Relaxed structures from a DFT study of these cases:
- MoCl5 adsorbed on a full inhibitor layer of acetic acid (bound by AcOH + OH* → C2H3O2* + H2O; 5.7 per nm²) on wurtzite CoO(0001) with 5.7 bridging OH per nm² (a model of cobalt's native oxide)
- the reaction [C2H3O2]* + MoCl5 → Cl* + [C2H3O2]MoCl4* at a full inhibitor layer of acetic acid (bound by AcOH + OH* → C2H3O2* + H2O; 5.7 per nm²) on wurtzite CoO(0001) with 5.7 bridging OH per nm² (a model of cobalt's native oxide)
- the reaction MoCl5 → MoCl4* + Cl* at a full inhibitor layer of acetic acid (bound by AcOH + OH* → C2H3O2* + H2O; 5.7 per nm²) on wurtzite CoO(0001) with 5.7 bridging OH per nm² (a model of cobalt's native oxide)
- MoCl5 adsorbed on a full inhibitor layer of acetic acid (bound by AcOH + OH* → C2H3O2* + H2O; 5.7 per nm²), less one molecule per cell, on wurtzite CoO(0001) with 5.7 bridging OH per nm² (a model of cobalt's native oxide)
- the reaction MoCl5 → MoCl4* + Cl* at a full inhibitor layer of acetic acid (bound by AcOH + OH* → C2H3O2* + H2O; 5.7 per nm²), less one molecule per cell, on wurtzite CoO(0001) with 5.7 bridging OH per nm² (a model of cobalt's native oxide)
- the reaction MoCl5 → MoCl5* (between the inhibitors) at a full inhibitor layer of acetic acid (bound by AcOH + OH* → C2H3O2* + H2O; 5.7 per nm²), less one molecule per cell, on wurtzite CoO(0001) with 5.7 bridging OH per nm² (a model of cobalt's native oxide)
- the reaction [C2H3O2]* + MoCl5 → Cl* + [C2H3O2]MoCl4* at a full inhibitor layer of acetic acid (bound by AcOH + OH* → C2H3O2* + H2O; 5.7 per nm²), less one molecule per cell, on wurtzite CoO(0001) with 5.7 bridging OH per nm² (a model of cobalt's native oxide)

They can include metastable forms and reference structures, such as a clean host or a free molecule. Learned potentials proposed many of the starting structures, and made any amorphous part.

A slab (C16Cl5Co48H32MoO64, net moment 1.4 μB), relaxed in r2SCAN+rVV10 with the first 40 atoms held:
166
Lattice="12.7368 0 0 -6.3684 11.0304 0 0 0 30" pbc="T T F"
H 1.754 0.906 6
H 8.122 0.905 6.001
H 0.161 3.662 6
H 6.529 3.664 6.001
H -1.429 6.42 6.001
H 4.937 6.42 6
H -3.023 9.176 6.001
H 3.343 9.177 6.001
O 1.616 0.841 6.953
O 7.983 0.842 6.953
O 4.662 0.851 7.036
O 11.029 0.853 7.035
O 0.023 3.599 6.952
O 3.07 3.609 7.035
O 6.391 3.6 6.953
O 9.437 3.61 7.036
O -1.568 6.356 6.953
O 1.477 6.366 7.035
O 4.799 6.357 6.953
O 7.845 6.368 7.035
O -3.161 9.113 6.953
O -0.115 9.124 7.035
O 3.206 9.114 6.953
O 6.253 9.125 7.036
Co -0.131 1.685 7.573
Co 6.237 1.686 7.574
Co -1.722 4.443 7.574
Co 4.645 4.444 7.575
Co -3.314 7.199 7.574
Co 3.053 7.201 7.575
Co -4.906 9.958 7.574
Co 1.461 9.959 7.574
Co 3.227 1.888 7.74
Co 9.595 1.89 7.74
Co 1.635 4.645 7.739
Co 8.002 4.647 7.74
Co 0.044 7.403 7.741
Co 6.411 7.405 7.74
Co -1.549 10.16 7.74
Co 4.818 10.162 7.739
O -0.059 1.843 9.534
O 6.331 1.81 9.529
O -1.673 4.6 9.527
O 4.719 4.599 9.543
O -3.245 7.346 9.537
O 3.125 7.329 9.542
O -4.753 10.128 9.517
O 1.602 10.098 9.512
O 3.181 1.833 9.687
O 9.535 1.833 9.685
O 1.552 4.573 9.688
O 7.895 4.583 9.673
O -0.011 7.307 9.674
O 6.305 7.331 9.678
O -1.629 10.084 9.679
O 4.775 10.126 9.675
Co 1.532 0.926 10.197
Co 7.913 0.893 10.208
Co 6.282 3.64 10.219
Co -0.099 3.678 10.21
Co -1.665 6.428 10.215
Co 0.011 9.184 10.218
Co 3.169 9.164 10.203
Co 6.403 9.208 10.237
Co 4.775 0.904 10.328
Co 3.163 3.682 10.338
Co 9.501 3.687 10.317
Co 4.69 6.417 10.275
Co 7.921 6.436 10.313
Co -3.236 9.156 10.28
Co 11.131 0.934 10.36
Co 1.579 6.413 10.37
O 7.95 0.801 12.141
O 1.516 0.939 12.133
O -0.151 3.693 12.148
O 0.052 9.186 12.146
O 3.296 9.156 12.133
O 6.293 3.543 12.157
O -1.592 6.438 12.152
O 4.707 6.414 12.236
O -3.179 9.096 12.237
O 6.479 9.236 12.164
O 4.749 0.856 12.286
O 11.066 0.909 12.326
O 3.125 3.662 12.304
O 9.421 3.678 12.265
O 1.561 6.384 12.338
O 7.873 6.415 12.258
Co -0.046 1.867 12.842
Co -1.706 4.63 12.844
Co 6.294 7.404 12.844
Co 1.678 10.012 12.792
Co 6.396 1.727 12.873
Co 3.127 1.79 12.871
Co 9.44 1.823 12.905
Co 1.471 4.512 12.925
Co 4.772 4.553 12.853
Co 7.794 4.56 12.914
Co -3.208 7.259 12.902
Co -0.034 7.376 12.881
Co 3.154 7.373 12.928
Co -1.56 10.015 12.866
Co 4.867 10.067 12.874
Co -4.692 10.162 12.86
O 0.021 2.177 14.741
O 5.113 4.721 14.74
O -2.058 4.859 14.732
O 6.271 7.808 14.738
O 1.963 9.863 14.696
O -4.351 10.453 14.75
O 3.071 1.411 14.766
O 6.778 1.681 14.772
O 9.022 1.875 14.791
O 1.096 4.156 14.791
O 7.36 4.718 14.809
O -3.126 6.839 14.795
O -0.253 7.713 14.78
O 2.994 7.865 14.804
O -1.366 9.671 14.765
O 5.293 9.836 14.76
C 2.593 0.388 15.336
C 0.459 3.208 15.34
C -2.647 5.801 15.342
C 2.589 8.946 15.317
C 5.923 8.883 15.313
C 7.899 1.747 15.359
C 6.216 4.798 15.355
C -0.803 8.7 15.352
C 2.697 0.321 16.829
C 0.221 3.283 16.814
C 6.139 4.995 16.835
C -2.759 5.673 16.828
C 6.283 9.012 16.76
C 2.863 9.213 16.762
H 3.466 10.121 16.823
C 7.891 1.721 16.857
C -0.822 8.711 16.851
H 7.341 8.78 16.872
H 5.504 5.855 17.047
H -0.57 2.595 17.105
H -0.014 4.301 17.111
H 9.746 4.641 17.089
H 6.069 10.012 17.129
H -3.373 10.35 17.134
H 3.4 1.062 17.2
H 6.999 1.223 17.231
H 8.794 1.25 17.238
H 7.88 2.755 17.209
H -3.509 6.354 17.223
H 3.388 8.39 17.234
H -1.833 8.457 17.178
H -0.603 9.712 17.22
H 1.71 0.514 17.256
H 1.145 3.014 17.332
H 5.641 4.133 17.286
H 7.121 5.135 17.276
Cl 2.496 5.754 17.331
H -1.792 5.909 17.281
H -0.135 7.978 17.268
H 5.723 8.282 17.348
H 1.928 9.407 17.288
Cl -0.027 5.813 19.414
Mo 2.28 6.31 19.494
Cl 4.565 6.888 19.576
Cl 1.752 8.42 20.103
Cl 2.585 4.764 21.087

A slab (C16Cl5Co48H32MoO64, net moment 1.3 μB), relaxed in r2SCAN+rVV10 with the first 40 atoms held:
166
Lattice="12.7368 0 0 -6.3684 11.0304 0 0 0 30" pbc="T T F"
H 1.754 0.906 6
H 8.122 0.905 6.001
H 0.161 3.662 6
H 6.529 3.664 6.001
H -1.429 6.42 6.001
H 4.937 6.42 6
H -3.023 9.176 6.001
H 3.343 9.177 6.001
O 1.616 0.841 6.953
O 7.983 0.842 6.953
O 4.662 0.851 7.036
O 11.029 0.853 7.035
O 0.023 3.599 6.952
O 3.07 3.609 7.035
O 6.391 3.6 6.953
O 9.437 3.61 7.036
O -1.568 6.356 6.953
O 1.477 6.366 7.035
O 4.799 6.357 6.953
O 7.845 6.368 7.035
O -3.161 9.113 6.953
O -0.115 9.124 7.035
O 3.206 9.114 6.953
O 6.253 9.125 7.036
Co -0.131 1.685 7.573
Co 6.237 1.686 7.574
Co -1.722 4.443 7.574
Co 4.645 4.444 7.575
Co -3.314 7.199 7.574
Co 3.053 7.201 7.575
Co -4.906 9.958 7.574
Co 1.461 9.959 7.574
Co 3.227 1.888 7.74
Co 9.595 1.89 7.74
Co 1.635 4.645 7.739
Co 8.002 4.647 7.74
Co 0.044 7.403 7.741
Co 6.411 7.405 7.74
Co -1.549 10.16 7.74
Co 4.818 10.162 7.739
O -0.064 1.841 9.537
O 6.336 1.803 9.528
O -1.672 4.605 9.528
O 4.721 4.602 9.537
O -3.249 7.348 9.537
O 3.135 7.344 9.537
O -4.758 10.136 9.521
O 1.596 10.091 9.513
O 3.167 1.828 9.683
O 9.546 1.827 9.69
O 1.553 4.577 9.687
O 7.903 4.584 9.672
O -0.027 7.32 9.671
O 6.308 7.338 9.678
O -1.633 10.075 9.68
O 4.774 10.142 9.679
Co 1.521 0.93 10.222
Co 7.922 0.885 10.203
Co 6.285 3.64 10.201
Co -0.099 3.676 10.203
Co -1.672 6.431 10.222
Co 0.008 9.189 10.239
Co 3.171 9.176 10.213
Co 6.398 9.216 10.24
Co 4.765 0.9 10.309
Co 3.166 3.677 10.324
Co 9.506 3.682 10.315
Co 1.576 6.431 10.333
Co 4.692 6.419 10.268
Co 7.92 6.437 10.312
Co -3.245 9.157 10.284
Co 11.138 0.94 10.397
O 7.971 0.774 12.135
O 6.299 3.536 12.134
O -0.144 3.694 12.14
O 3.3 9.162 12.144
O 1.495 0.949 12.161
O -1.595 6.445 12.16
O 4.714 6.396 12.226
O -3.198 9.084 12.244
O 0.055 9.2 12.169
O 6.461 9.235 12.169
O 4.728 0.849 12.264
O 3.148 3.644 12.286
O 9.436 3.667 12.264
O 1.551 6.422 12.292
O 7.874 6.405 12.257
O 11.097 0.93 12.373
Co 6.395 1.707 12.801
Co 1.497 4.541 12.829
Co -1.696 4.631 12.832
Co 6.293 7.398 12.83
Co 1.692 10.003 12.846
Co 3.123 1.781 12.888
Co 9.44 1.815 12.92
Co -0.031 1.906 12.934
Co 4.785 4.539 12.856
Co 7.802 4.544 12.895
Co -3.215 7.249 12.923
Co -0.036 7.387 12.892
Co 3.164 7.367 12.901
Co -1.575 10.017 12.856
Co 4.863 10.077 12.899
Co -4.706 10.16 12.859
O 6.702 1.6 14.698
O 1.215 4.328 14.715
O 5.128 4.685 14.749
O -2.031 4.828 14.724
O 6.252 7.773 14.729
O 3.047 1.369 14.777
O 8.942 1.822 14.786
O 0.137 2.352 14.816
O 7.376 4.648 14.791
O -3.171 6.767 14.81
O -0.325 7.695 14.793
O 2.922 7.722 14.79
O -1.474 9.632 14.753
O 1.925 9.74 14.756
O 5.205 9.767 14.792
O -4.468 10.461 14.762
C 2.489 0.388 15.35
C 7.805 1.662 15.321
C 0.605 3.411 15.341
C 6.239 4.735 15.35
C -2.677 5.728 15.342
C 5.849 8.816 15.327
C -0.933 8.657 15.351
C 2.461 8.755 15.355
C 2.494 0.364 16.847
C 7.758 1.538 16.806
C 0.459 3.585 16.817
C 6.218 4.943 16.832
C -2.851 5.523 16.815
C -1.062 8.634 16.845
C 2.568 8.847 16.845
C 6.148 8.897 16.792
H 9.531 4.507 16.989
H 6.535 5.971 17.021
H 7.181 8.592 16.959
H 8.21 0.589 17.095
H 0.532 4.637 17.082
H -2.1 8.395 17.084
H 3.339 9.582 17.09
H 1.49 0.622 17.194
H 3.207 1.08 17.246
H 6.738 1.586 17.178
H -0.475 3.152 17.168
H 5.218 4.795 17.23
H -3.546 6.243 17.239
H 5.974 9.898 17.174
H -3.653 10.39 17.203
H 8.368 2.319 17.257
H 1.274 3.054 17.316
H 6.932 4.286 17.326
H -1.883 5.605 17.312
H -0.414 7.883 17.289
H 2.83 7.885 17.279
H 5.501 8.196 17.325
H 1.64 9.219 17.274
H -0.85 9.622 17.254
Cl 11.016 1.012 18.233
Cl 8.361 3.37 19.918
Cl 8.489 0.126 20.017
Cl -1.166 3.667 19.992
Mo 10.053 1.88 20.099
Cl 10.772 1.266 22.113

A slab (C16Cl5Co48H32MoO64, net moment 1.3 μB), relaxed in r2SCAN+rVV10 with the first 40 atoms held:
166
Lattice="12.7368 0 0 -6.3684 11.0304 0 0 0 30" pbc="T T F"
H 1.754 0.906 6
H 8.122 0.905 6.001
H 0.161 3.662 6
H 6.529 3.664 6.001
H -1.429 6.42 6.001
H 4.937 6.42 6
H -3.023 9.176 6.001
H 3.343 9.177 6.001
O 1.616 0.841 6.953
O 7.983 0.842 6.953
O 4.662 0.851 7.036
O 11.029 0.853 7.035
O 0.023 3.599 6.952
O 3.07 3.609 7.035
O 6.391 3.6 6.953
O 9.437 3.61 7.036
O -1.568 6.356 6.953
O 1.477 6.366 7.035
O 4.799 6.357 6.953
O 7.845 6.368 7.035
O -3.161 9.113 6.953
O -0.115 9.124 7.035
O 3.206 9.114 6.953
O 6.253 9.125 7.036
Co -0.131 1.685 7.573
Co 6.237 1.686 7.574
Co -1.722 4.443 7.574
Co 4.645 4.444 7.575
Co -3.314 7.199 7.574
Co 3.053 7.201 7.575
Co -4.906 9.958 7.574
Co 1.461 9.959 7.574
Co 3.227 1.888 7.74
Co 9.595 1.89 7.74
Co 1.635 4.645 7.739
Co 8.002 4.647 7.74
Co 0.044 7.403 7.741
Co 6.411 7.405 7.74
Co -1.549 10.16 7.74
Co 4.818 10.162 7.739
O -0.063 1.842 9.533
O 6.332 1.813 9.528
O -1.673 4.604 9.526
O 4.717 4.604 9.542
O -3.245 7.348 9.536
O 3.125 7.332 9.542
O -4.754 10.132 9.516
O 1.599 10.101 9.511
O 3.179 1.84 9.687
O 9.533 1.832 9.685
O 1.555 4.573 9.689
O 7.897 4.588 9.674
O -0.009 7.311 9.674
O 6.303 7.335 9.678
O -1.628 10.085 9.68
O 4.776 10.13 9.675
Co 1.531 0.93 10.195
Co 7.912 0.894 10.211
Co 6.28 3.644 10.214
Co -0.098 3.678 10.204
Co -1.664 6.431 10.214
Co 0.012 9.186 10.223
Co 3.168 9.168 10.203
Co 6.402 9.212 10.24
Co 4.772 0.907 10.323
Co 3.165 3.686 10.347
Co 9.503 3.687 10.314
Co 4.689 6.419 10.277
Co 7.919 6.441 10.312
Co -3.238 9.159 10.278
Co 11.128 0.936 10.365
Co 1.579 6.414 10.367
O 7.95 0.797 12.145
O 1.515 0.942 12.131
O -0.146 3.688 12.141
O 0.056 9.187 12.149
O 3.293 9.159 12.133
O 6.293 3.545 12.151
O -1.588 6.442 12.15
O 4.713 6.415 12.238
O -3.181 9.094 12.234
O 6.475 9.24 12.168
O 4.74 0.858 12.279
O 11.058 0.912 12.331
O 3.138 3.667 12.314
O 9.431 3.672 12.261
O 1.558 6.383 12.334
O 7.869 6.421 12.257
Co -0.05 1.866 12.842
Co -1.699 4.629 12.833
Co 1.68 10.012 12.812
Co 6.391 1.726 12.858
Co 3.122 1.791 12.875
Co 9.432 1.823 12.922
Co 1.472 4.51 12.916
Co 4.783 4.558 12.874
Co 7.803 4.56 12.889
Co -3.207 7.258 12.899
Co -0.032 7.378 12.886
Co 3.154 7.372 12.916
Co 6.292 7.41 12.854
Co -1.561 10.018 12.856
Co 4.861 10.07 12.873
Co -4.691 10.164 12.857
O 0.025 2.163 14.745
O -2.03 4.858 14.728
O 6.273 7.825 14.75
O 1.96 9.841 14.719
O -4.359 10.442 14.747
O 3.068 1.397 14.763
O 6.75 1.676 14.755
O 8.994 1.868 14.806
O 1.091 4.146 14.779
O 5.177 4.742 14.752
O 7.424 4.686 14.791
O -3.123 6.826 14.792
O -0.261 7.716 14.785
O 2.987 7.84 14.793
O -1.376 9.673 14.754
O 5.268 9.84 14.765
C 2.597 0.372 15.335
C 0.471 3.193 15.337
C -2.63 5.795 15.336
C -0.815 8.707 15.349
C 2.576 8.909 15.327
C 5.909 8.897 15.318
C 7.863 1.742 15.359
C 6.289 4.773 15.355
C 2.721 0.298 16.824
C 0.275 3.261 16.818
C 6.253 4.948 16.839
C -2.737 5.666 16.825
C -0.844 8.729 16.847
C 6.263 9.039 16.768
C 2.824 9.128 16.786
C 7.823 1.64 16.853
H 7.321 8.809 16.888
H 3.367 10.067 16.903
H 5.958 5.979 17.045
H 7.768 0.58 17.108
H -0.496 2.563 17.134
H 0.024 4.278 17.113
H 9.788 4.631 17.086
Cl 2.728 5.64 17.11
H 6.045 10.04 17.128
H -3.426 10.307 17.129
H 3.478 0.989 17.185
H 6.93 2.121 17.247
H -3.502 6.331 17.219
H 3.376 8.305 17.225
H -1.852 8.455 17.167
H -0.655 9.739 17.21
H 1.762 0.575 17.268
H 8.725 2.055 17.297
H 1.22 3.006 17.306
H 5.49 4.304 17.278
H 7.226 4.759 17.284
H -1.773 5.928 17.269
H -0.137 8.022 17.276
H 1.875 9.223 17.314
H 5.698 8.312 17.354
Cl 3.714 3.208 19.036
Mo 2.652 5.302 19.32
Cl 1.57 7.367 19.63
Cl 0.922 4.261 20.315
Cl 4.454 6.06 20.435

A slab (C16Co48H32O64), relaxed in r2SCAN+rVV10 with the first 40 atoms held:
160
Lattice="12.7368 0 0 -6.3684 11.0304 0 0 0 25" pbc="T T F"
H 1.754 0.906 6.001
H 8.122 0.905 6.001
H 0.161 3.662 6
H 6.529 3.664 6.001
H -1.429 6.42 6.001
H 4.937 6.42 6.001
H -3.023 9.176 6.001
H 3.343 9.177 6.001
O 1.616 0.841 6.953
O 7.983 0.842 6.953
O 4.662 0.851 7.036
O 11.029 0.853 7.035
O 0.023 3.599 6.952
O 3.07 3.609 7.035
O 6.391 3.6 6.953
O 9.437 3.61 7.036
O -1.568 6.356 6.953
O 1.477 6.366 7.035
O 4.799 6.357 6.953
O 7.845 6.368 7.035
O -3.161 9.113 6.953
O -0.115 9.124 7.035
O 3.206 9.114 6.953
O 6.253 9.125 7.036
Co -0.131 1.685 7.573
Co 6.237 1.686 7.574
Co -1.722 4.443 7.574
Co 4.645 4.444 7.574
Co -3.314 7.199 7.574
Co 3.053 7.201 7.574
Co -4.906 9.958 7.574
Co 1.461 9.959 7.574
Co 3.227 1.888 7.74
Co 9.595 1.89 7.74
Co 1.635 4.645 7.739
Co 8.002 4.647 7.74
Co 0.044 7.403 7.741
Co 6.411 7.405 7.739
Co -1.549 10.16 7.74
Co 4.818 10.162 7.739
O -0.041 1.819 9.536
O 6.353 1.783 9.531
O -1.653 4.58 9.529
O 4.741 4.571 9.543
O -3.231 7.326 9.538
O 3.15 7.314 9.541
O -4.749 10.106 9.523
O 1.612 10.074 9.514
O 3.183 1.806 9.687
O 9.547 1.811 9.69
O 1.566 4.555 9.687
O 7.91 4.565 9.676
O -0.012 7.301 9.673
O 6.321 7.319 9.679
O -1.617 10.064 9.682
O 4.782 10.112 9.678
Co 1.539 0.9 10.218
Co 7.931 0.861 10.221
Co 6.304 3.611 10.221
Co -0.081 3.651 10.214
Co -1.652 6.406 10.221
Co 3.179 9.147 10.217
Co 0.025 9.17 10.239
Co 6.403 9.192 10.246
Co 4.785 0.883 10.318
Co 3.177 3.654 10.322
Co 9.518 3.667 10.311
Co 1.586 6.404 10.333
Co 4.712 6.391 10.265
Co 7.934 6.416 10.309
Co -3.226 9.137 10.277
Co 11.147 0.916 10.366
O 7.965 0.776 12.16
O 1.517 0.93 12.16
O 6.308 3.523 12.161
O -0.131 3.676 12.158
O -1.598 6.431 12.16
O 4.725 6.383 12.23
O -3.186 9.09 12.24
O 3.293 9.139 12.153
O 0.066 9.181 12.171
O 6.464 9.217 12.179
O 4.766 0.85 12.281
O 11.107 0.909 12.344
O 3.146 3.637 12.29
O 9.437 3.665 12.265
O 1.555 6.388 12.301
O 7.882 6.4 12.261
Co 4.786 4.528 12.844
Co -1.687 4.616 12.839
Co 6.302 7.386 12.839
Co -1.557 10.013 12.847
Co 1.695 9.999 12.85
Co 6.415 1.711 12.877
Co 3.143 1.772 12.87
Co 9.464 1.812 12.888
Co -0.022 1.875 12.902
Co 1.498 4.522 12.864
Co 7.812 4.546 12.9
Co -3.207 7.257 12.902
Co 3.166 7.339 12.895
Co -0.033 7.366 12.877
Co -4.704 10.146 12.859
Co 4.856 10.065 12.882
O 5.134 4.655 14.744
O -2.027 4.843 14.745
O 6.232 7.77 14.748
O 3.078 1.355 14.771
O 6.802 1.624 14.787
O 9.05 1.792 14.787
O 0.115 2.265 14.809
O 1.205 4.238 14.761
O 7.384 4.654 14.815
O -3.154 6.794 14.802
O -0.304 7.679 14.791
O 2.924 7.707 14.796
O -1.434 9.63 14.757
O 1.93 9.731 14.773
O 5.203 9.775 14.791
O -4.426 10.44 14.77
C 2.55 0.36 15.342
C 0.584 3.309 15.35
C -2.661 5.761 15.339
C -0.89 8.654 15.343
C 5.85 8.828 15.325
C 7.933 1.641 15.355
C 6.238 4.701 15.352
C 2.475 8.745 15.354
C 2.628 0.309 16.841
C 0.427 3.444 16.838
C 6.158 4.81 16.848
C -2.821 5.597 16.824
C -0.989 8.643 16.844
C 2.62 8.847 16.846
C 6.188 8.941 16.785
C 7.952 1.507 16.851
H 7.247 8.716 16.911
H 9.601 4.575 17.033
H 3.438 9.543 17.048
H 0.352 4.496 17.106
H 5.456 5.603 17.105
H -2.023 8.409 17.109
H 1.64 0.538 17.247
H 8.827 0.94 17.161
H 3.352 1.03 17.214
H 7.035 1.043 17.209
H -0.441 2.885 17.183
H 5.751 3.875 17.24
H -3.538 6.312 17.221
H -0.765 9.636 17.235
H 5.961 9.935 17.164
H -3.478 10.332 17.16
H 8.029 2.508 17.283
H 1.324 3.04 17.314
H 7.132 5.003 17.288
H -1.851 5.746 17.303
H -0.331 7.895 17.278
H 2.854 7.878 17.282
H 5.62 8.194 17.343
H 1.719 9.266 17.289

A slab (C16Co48H32O64), relaxed in r2SCAN+rVV10 with the first 40 atoms held:
160
Lattice="12.7368 0 0 -6.3684 11.0304 0 0 0 25" pbc="T T F"
H 1.754 0.906 6.001
H 8.122 0.905 6.001
H 0.161 3.662 6
H 6.529 3.664 6.001
H -1.429 6.42 6.001
H 4.937 6.42 6.001
H -3.023 9.176 6.001
H 3.343 9.177 6.001
O 1.616 0.841 6.953
O 7.983 0.842 6.953
O 4.662 0.851 7.036
O 11.029 0.853 7.035
O 0.023 3.599 6.952
O 3.07 3.609 7.035
O 6.391 3.6 6.953
O 9.437 3.61 7.036
O -1.568 6.356 6.953
O 1.477 6.366 7.035
O 4.799 6.357 6.953
O 7.845 6.368 7.035
O -3.161 9.113 6.953
O -0.115 9.124 7.035
O 3.206 9.114 6.953
O 6.253 9.125 7.036
Co -0.131 1.685 7.573
Co 6.237 1.686 7.574
Co -1.722 4.443 7.574
Co 4.645 4.444 7.574
Co -3.314 7.199 7.574
Co 3.053 7.201 7.574
Co -4.906 9.958 7.574
Co 1.461 9.959 7.574
Co 3.227 1.888 7.74
Co 9.595 1.89 7.74
Co 1.635 4.645 7.739
Co 8.002 4.647 7.74
Co 0.044 7.403 7.741
Co 6.411 7.405 7.739
Co -1.549 10.16 7.74
Co 4.818 10.162 7.739
O -0.042 1.82 9.536
O 6.352 1.783 9.531
O -1.654 4.58 9.529
O 4.74 4.571 9.543
O -3.231 7.327 9.538
O 3.149 7.315 9.541
O -4.749 10.107 9.523
O 1.612 10.075 9.514
O 3.182 1.806 9.687
O 9.547 1.812 9.69
O 1.565 4.555 9.687
O 7.909 4.565 9.676
O -0.013 7.302 9.673
O 6.321 7.32 9.679
O -1.618 10.064 9.682
O 4.781 10.113 9.678
Co 1.538 0.901 10.218
Co 7.931 0.862 10.221
Co 6.303 3.611 10.22
Co -0.082 3.652 10.216
Co -1.653 6.407 10.22
Co 3.179 9.148 10.217
Co 0.024 9.171 10.238
Co 6.403 9.193 10.245
Co 4.784 0.884 10.318
Co 3.176 3.654 10.321
Co 9.517 3.667 10.312
Co 1.586 6.405 10.333
Co 4.711 6.392 10.264
Co 7.934 6.416 10.308
Co -3.226 9.138 10.277
Co 11.146 0.917 10.367
O 7.965 0.777 12.16
O 1.516 0.93 12.16
O 6.307 3.523 12.161
O -0.133 3.677 12.159
O -1.6 6.431 12.159
O 4.724 6.384 12.228
O -3.186 9.091 12.239
O 3.293 9.139 12.154
O 0.065 9.182 12.171
O 6.464 9.217 12.179
O 4.766 0.851 12.282
O 11.108 0.909 12.345
O 3.144 3.636 12.29
O 9.434 3.665 12.266
O 1.555 6.389 12.301
O 7.881 6.399 12.26
Co 4.784 4.528 12.84
Co -1.69 4.617 12.839
Co 6.301 7.386 12.836
Co -1.558 10.014 12.848
Co 1.696 9.999 12.849
Co 6.415 1.711 12.877
Co 3.142 1.772 12.871
Co 9.465 1.813 12.888
Co -0.021 1.876 12.903
Co 1.497 4.523 12.864
Co 7.809 4.547 12.902
Co -3.208 7.258 12.9
Co 3.166 7.34 12.896
Co -0.034 7.366 12.875
Co -4.705 10.147 12.858
Co 4.857 10.065 12.885
O 5.127 4.661 14.741
O -2.033 4.847 14.745
O 6.232 7.766 14.745
O 3.077 1.356 14.771
O 6.802 1.627 14.788
O 9.05 1.796 14.787
O 0.109 2.274 14.809
O 1.194 4.25 14.763
O 7.377 4.661 14.816
O -3.155 6.8 14.801
O -0.303 7.679 14.789
O 2.921 7.707 14.797
O -1.434 9.63 14.758
O 1.929 9.732 14.772
O 5.203 9.771 14.793
O -4.429 10.441 14.77
C 2.547 0.362 15.342
C 0.565 3.325 15.349
C -2.663 5.768 15.339
C -0.888 8.654 15.343
C 5.849 8.822 15.324
C 7.933 1.646 15.355
C 6.23 4.712 15.35
C 2.47 8.745 15.354
C 2.626 0.307 16.841
C 0.369 3.469 16.831
C 6.149 4.822 16.846
C -2.824 5.604 16.824
C -0.982 8.642 16.844
C 2.611 8.844 16.847
C 6.187 8.929 16.785
C 7.955 1.512 16.852
H 7.248 8.709 16.908
H 9.543 4.599 17.026
H -0.595 3.055 17.12
H 0.455 4.514 17.121
H 5.361 5.526 17.111
H -2.013 8.402 17.113
H 3.459 9.502 17.051
H 1.629 0.493 17.248
H 8.808 0.906 17.154
H 3.322 1.053 17.218
H 7.023 1.086 17.216
H 5.861 3.845 17.244
H -3.502 6.351 17.23
H -0.761 9.636 17.235
H 5.957 9.92 17.169
H -3.441 10.339 17.153
H 8.083 2.507 17.284
H 1.154 2.904 17.34
H 7.1 5.124 17.275
H -1.845 5.695 17.3
H -0.318 7.897 17.275
H 2.801 7.867 17.286
H 5.624 8.175 17.339
H 1.727 9.304 17.285
